Relaxed structures from a DFT study of these cases:
- N in place of one Nb atom in the top plane of the Nb(110) surface
- N in place of one Nb atom 2.2 Å below the Nb(110) surface
- N in place of one Nb atom 4.6 Å below the Nb(110) surface

They can include metastable forms, forms that only their symmetry keeps from distorting, and reference structures, such as a clean host or a free molecule. Many lattices were held, and may come from another functional. Learned potentials proposed many of the starting structures, and made any amorphous part.

A slab (1 N and 47 Nb atoms), relaxed in rev-vdW-DF2 with the first 16 atoms held:
48
Lattice="8.0564 0 0 -2.6855 7.5957 0 0 0 25.1" pbc="T T F"
Nb 4.028 0 5.5
Nb 6.714 0.949 5.5
Nb 1.343 1.899 5.5
Nb 4.028 2.848 5.5
Nb -1.343 3.798 5.5
Nb 1.343 4.747 5.5
Nb 4.028 5.697 5.5
Nb -1.343 6.646 5.5
Nb 0 0 7.826
Nb 2.686 0.949 7.826
Nb 5.371 1.899 7.826
Nb 0 2.848 7.826
Nb 2.686 3.798 7.826
Nb 5.371 4.747 7.826
Nb 0 5.697 7.826
Nb 2.686 6.646 7.826
Nb 1.343 1.897 10.14
Nb 4.036 2.857 10.13
Nb 1.349 4.756 10.13
Nb 4.023 0.004 10.16
Nb 6.71 0.938 10.168
Nb -1.336 3.794 10.161
Nb 4.036 5.707 10.184
Nb -1.351 6.638 10.168
Nb 2.698 0.919 12.422
Nb -0.029 2.848 12.422
Nb 2.712 3.832 12.425
Nb 0.005 0.005 12.534
Nb 5.367 1.882 12.468
Nb 5.394 4.775 12.514
Nb -0.012 5.685 12.469
Nb 2.707 6.675 12.514
Nb 1.456 2.053 14.57
Nb 4.089 2.825 14.781
Nb 6.716 3.747 14.8
Nb 1.307 4.793 14.782
Nb 3.987 5.633 14.846
Nb 1.299 7.577 14.799
Nb 6.822 0.882 15.013
Nb -1.438 6.722 15.013
N 0.608 0.854 16.176
Nb 2.556 0.932 16.961
Nb 0.034 2.716 16.961
Nb 5.395 4.586 17.006
Nb 2.532 6.611 17.006
Nb 5.315 1.958 17.074
Nb 2.676 3.777 17.052
Nb 0.082 5.659 17.074

A slab (1 N and 47 Nb atoms), relaxed in rev-vdW-DF2 with the first 16 atoms held:
48
Lattice="8.0564 0 0 -2.6855 7.5957 0 0 0 25.1" pbc="T T F"
Nb 4.028 0 5.5
Nb 6.714 0.949 5.5
Nb 1.343 1.899 5.5
Nb 4.028 2.848 5.5
Nb -1.343 3.798 5.5
Nb 1.343 4.747 5.5
Nb 4.028 5.697 5.5
Nb -1.343 6.646 5.5
Nb 0 0 7.826
Nb 2.686 0.949 7.826
Nb 5.371 1.899 7.826
Nb 0 2.848 7.826
Nb 2.686 3.798 7.826
Nb 5.371 4.747 7.826
Nb 0 5.697 7.826
Nb 2.686 6.646 7.826
Nb 6.715 0.949 10.145
Nb 1.344 4.747 10.137
Nb 1.347 1.901 10.154
Nb 4.029 2.848 10.15
Nb -1.341 3.797 10.154
Nb 4.028 5.692 10.154
Nb -1.342 6.645 10.152
Nb 1.343 7.595 10.154
Nb 8.052 0.002 12.485
Nb 2.669 0.896 12.489
Nb 5.36 1.906 12.485
Nb -0.018 2.825 12.47
Nb 2.707 3.782 12.474
Nb 5.415 4.78 12.489
Nb 0.019 5.683 12.464
Nb 2.701 6.671 12.471
Nb 1.375 1.911 14.761
Nb -1.317 3.797 14.803
Nb 1.383 4.718 14.79
Nb 4.027 5.662 14.761
Nb 1.352 7.571 14.803
Nb 6.721 0.944 14.885
Nb 4.045 2.836 14.853
Nb -1.347 6.649 14.959
Nb -0.049 2.7 16.919
Nb 2.809 6.741 16.919
Nb 2.566 0.77 16.961
Nb 5.499 4.92 16.961
Nb 5.224 2.002 17.089
Nb 2.733 3.764 17.069
N -1.195 6.541 17.107
Nb 0.443 5.383 17.241

A slab (1 N and 47 Nb atoms), relaxed in rev-vdW-DF2 with the first 16 atoms held:
48
Lattice="8.0564 0 0 -2.6855 7.5957 0 0 0 25.1" pbc="T T F"
Nb 4.028 0 5.5
Nb 6.714 0.949 5.5
Nb 1.343 1.899 5.5
Nb 4.028 2.848 5.5
Nb -1.343 3.798 5.5
Nb 1.343 4.747 5.5
Nb 4.028 5.697 5.5
Nb -1.343 6.646 5.5
Nb 0 0 7.826
Nb 2.686 0.949 7.826
Nb 5.371 1.899 7.826
Nb 0 2.848 7.826
Nb 2.686 3.798 7.826
Nb 5.371 4.747 7.826
Nb 0 5.697 7.826
Nb 2.686 6.646 7.826
Nb 6.677 0.957 10.115
Nb 1.375 1.944 10.119
Nb -1.323 6.614 10.115
Nb 4.046 2.866 10.19
Nb 6.703 3.788 10.161
Nb 1.353 4.769 10.19
Nb 4.03 5.7 10.161
Nb 1.337 7.582 10.161
Nb 0.157 0.222 12.227
Nb 2.767 0.92 12.492
Nb 5.352 1.861 12.508
Nb -0.054 2.915 12.492
Nb 2.656 3.755 12.508
Nb -0.029 5.666 12.508
Nb 5.265 4.853 12.635
Nb 2.821 6.58 12.636
N 4.647 6.572 13.698
Nb 6.712 0.726 14.786
Nb 1.31 1.852 14.806
Nb 6.681 3.717 14.809
Nb -1.553 6.569 14.786
Nb 1.278 7.537 14.809
Nb 4.003 2.816 14.869
Nb 1.321 4.712 14.869
Nb 5.287 4.687 16.906
Nb 2.659 6.546 16.905
Nb 2.635 0.833 17.023
Nb -0.093 2.761 17.023
Nb 5.293 1.791 17.105
Nb 2.603 3.681 17.095
Nb -0.074 5.587 17.105
Nb 5.33 7.538 17.112

A slab (1 N and 47 Nb atoms), relaxed in rev-vdW-DF2 with the first 16 atoms held:
48
Lattice="8.0564 0 0 -2.6855 7.5957 0 0 0 25.1" pbc="T T F"
Nb 4.028 0 5.5
Nb 6.714 0.949 5.5
Nb 1.343 1.899 5.5
Nb 4.028 2.848 5.5
Nb -1.343 3.798 5.5
Nb 1.343 4.747 5.5
Nb 4.028 5.697 5.5
Nb -1.343 6.646 5.5
Nb 0 0 7.826
Nb 2.686 0.949 7.826
Nb 5.371 1.899 7.826
Nb 0 2.848 7.826
Nb 2.686 3.798 7.826
Nb 5.371 4.747 7.826
Nb 0 5.697 7.826
Nb 2.686 6.646 7.826
Nb 4.046 2.863 10.145
Nb 1.352 4.768 10.144
Nb 4.027 0.003 10.152
Nb 6.696 0.936 10.156
Nb 1.342 1.896 10.151
Nb -1.339 3.797 10.152
Nb 4.033 5.702 10.174
Nb -1.349 6.624 10.156
Nb 0.023 0.028 12.442
Nb 2.676 3.781 12.433
Nb 2.693 0.935 12.469
Nb 5.373 1.901 12.454
Nb -0.013 2.849 12.469
Nb 5.342 4.779 12.519
Nb 0.004 5.697 12.454
Nb 2.728 6.628 12.518
Nb 4.023 0.04 14.73
Nb -1.297 3.802 14.73
Nb 1.378 1.943 14.8
Nb 4.071 2.904 14.793
Nb 1.388 4.802 14.793
Nb 6.791 0.853 14.863
Nb -1.453 6.683 14.863
N 4.736 6.691 15.88
Nb 5.27 4.871 16.732
Nb 2.844 6.588 16.733
Nb 2.796 0.947 16.989
Nb 5.414 1.884 17.012
Nb -0.031 2.946 16.989
Nb -0.021 5.728 17.012
Nb 2.653 3.745 17.072
Nb 0.195 0.268 17.433

A slab (1 N and 47 Nb atoms), relaxed in rev-vdW-DF2 with the first 16 atoms held:
48
Lattice="8.0564 0 0 -2.6855 7.5957 0 0 0 25.1" pbc="T T F"
Nb 4.028 0 5.5
Nb 6.714 0.949 5.5
Nb 1.343 1.899 5.5
Nb 4.028 2.848 5.5
Nb -1.343 3.798 5.5
Nb 1.343 4.747 5.5
Nb 4.028 5.697 5.5
Nb -1.343 6.646 5.5
Nb 0 0 7.826
Nb 2.686 0.949 7.826
Nb 5.371 1.899 7.826
Nb 0 2.848 7.826
Nb 2.686 3.798 7.826
Nb 5.371 4.747 7.826
Nb 0 5.697 7.826
Nb 2.686 6.646 7.826
Nb 1.322 1.86 10.121
Nb 4.055 2.844 10.113
Nb -1.34 3.808 10.148
Nb 1.323 4.767 10.118
Nb 4.039 0.007 10.162
Nb 6.706 0.935 10.194
Nb 4.03 5.708 10.173
Nb -1.35 6.633 10.19
Nb 2.586 3.641 12.287
Nb 2.741 0.899 12.478
Nb 5.391 1.925 12.501
Nb -0.048 2.874 12.468
Nb 0.035 5.736 12.499
Nb 0.03 0.025 12.553
Nb 5.31 4.801 12.592
Nb 2.752 6.596 12.618
N 3.458 4.833 13.753
Nb 1.471 1.913 14.829
Nb 4.09 2.967 14.806
Nb 1.478 4.719 14.79
Nb 4.162 0.032 14.925
Nb 6.825 1.083 14.862
Nb -1.27 3.865 14.876
Nb -1.215 6.68 14.871
Nb 4.126 5.946 15.336
Nb 5.55 1.927 17.015
Nb 0.156 5.682 17.016
Nb 0.307 0.097 17.105
Nb 2.875 1.024 17.085
Nb 0.196 2.91 17.097
Nb 2.872 3.742 17.078
Nb 5.638 4.704 17.217

A slab (1 N and 47 Nb atoms), relaxed in rev-vdW-DF2 with the first 16 atoms held:
48
Lattice="8.0564 0 0 -2.6855 7.5957 0 0 0 25.1" pbc="T T F"
Nb 4.028 0 5.5
Nb 6.714 0.949 5.5
Nb 1.343 1.899 5.5
Nb 4.028 2.848 5.5
Nb -1.343 3.798 5.5
Nb 1.343 4.747 5.5
Nb 4.028 5.697 5.5
Nb -1.343 6.646 5.5
Nb 0 0 7.826
Nb 2.686 0.949 7.826
Nb 5.371 1.899 7.826
Nb 0 2.848 7.826
Nb 2.686 3.798 7.826
Nb 5.371 4.747 7.826
Nb 0 5.697 7.826
Nb 2.686 6.646 7.826
Nb -1.205 3.993 9.952
Nb 1.31 1.866 10.177
Nb 1.417 4.716 10.184
Nb 4.008 5.654 10.177
Nb -1.397 6.706 10.184
Nb 1.297 7.532 10.151
Nb 6.608 1.035 10.282
Nb 4.145 2.777 10.283
N 5.951 2.719 11.398
Nb -0.239 2.729 12.446
Nb 5.339 4.482 12.446
Nb 2.661 0.929 12.488
Nb 2.604 3.748 12.5
Nb -0.036 5.645 12.48
Nb 2.676 6.616 12.488
Nb 5.353 7.501 12.499
Nb 6.626 0.86 14.756
Nb 1.273 1.789 14.808
Nb 3.979 2.732 14.757
Nb 6.656 3.711 14.837
Nb 1.281 4.628 14.782
Nb 3.953 5.591 14.808
Nb -1.43 6.544 14.782
Nb 1.259 7.472 14.825
Nb 2.624 0.855 17.047
Nb 5.3 1.791 16.996
Nb -0.071 2.724 17.044
Nb 2.604 3.698 17.023
Nb 5.285 4.633 17.044
Nb -0.075 5.582 17.021
Nb 2.625 6.551 17.047
Nb 5.312 7.481 17.023

A slab (1 N and 47 Nb atoms), relaxed in rev-vdW-DF2 with the first 16 atoms held:
48
Lattice="8.0564 0 0 -2.6855 7.5957 0 0 0 25.1" pbc="T T F"
Nb 4.028 0 5.5
Nb 6.714 0.949 5.5
Nb 1.343 1.899 5.5
Nb 4.028 2.848 5.5
Nb -1.343 3.798 5.5
Nb 1.343 4.747 5.5
Nb 4.028 5.697 5.5
Nb -1.343 6.646 5.5
Nb 0 0 7.826
Nb 2.686 0.949 7.826
Nb 5.371 1.899 7.826
Nb 0 2.848 7.826
Nb 2.686 3.798 7.826
Nb 5.371 4.747 7.826
Nb 0 5.697 7.826
Nb 2.686 6.646 7.826
Nb -1.352 3.83 10.105
Nb 1.316 4.766 10.105
Nb 1.31 7.594 10.105
Nb 6.682 0.972 10.174
Nb 1.318 1.918 10.151
Nb 4.003 5.714 10.151
Nb -1.371 6.666 10.177
Nb 4.057 2.828 10.329
Nb 2.805 1.103 12.448
N 4.068 2.821 12.449
Nb 2.337 4.045 12.449
Nb 5.266 4.584 12.448
Nb -2.627 7.555 12.445
Nb -0.181 2.762 12.45
Nb -0.024 5.715 12.469
Nb 2.707 6.846 12.451
Nb 4.042 2.839 14.575
Nb 6.665 0.985 14.735
Nb 3.994 0.01 14.812
Nb 1.314 1.933 14.754
Nb 6.694 3.828 14.812
Nb 1.302 4.777 14.799
Nb 3.987 5.714 14.754
Nb -1.38 6.674 14.753
Nb 8.044 0.01 16.947
Nb 2.713 1.031 16.988
Nb 5.359 1.908 17.018
Nb -0.015 2.836 17.022
Nb 2.684 3.8 17.014
Nb 5.303 4.695 16.987
Nb -0.008 5.704 16.983
Nb 2.692 6.665 17.022
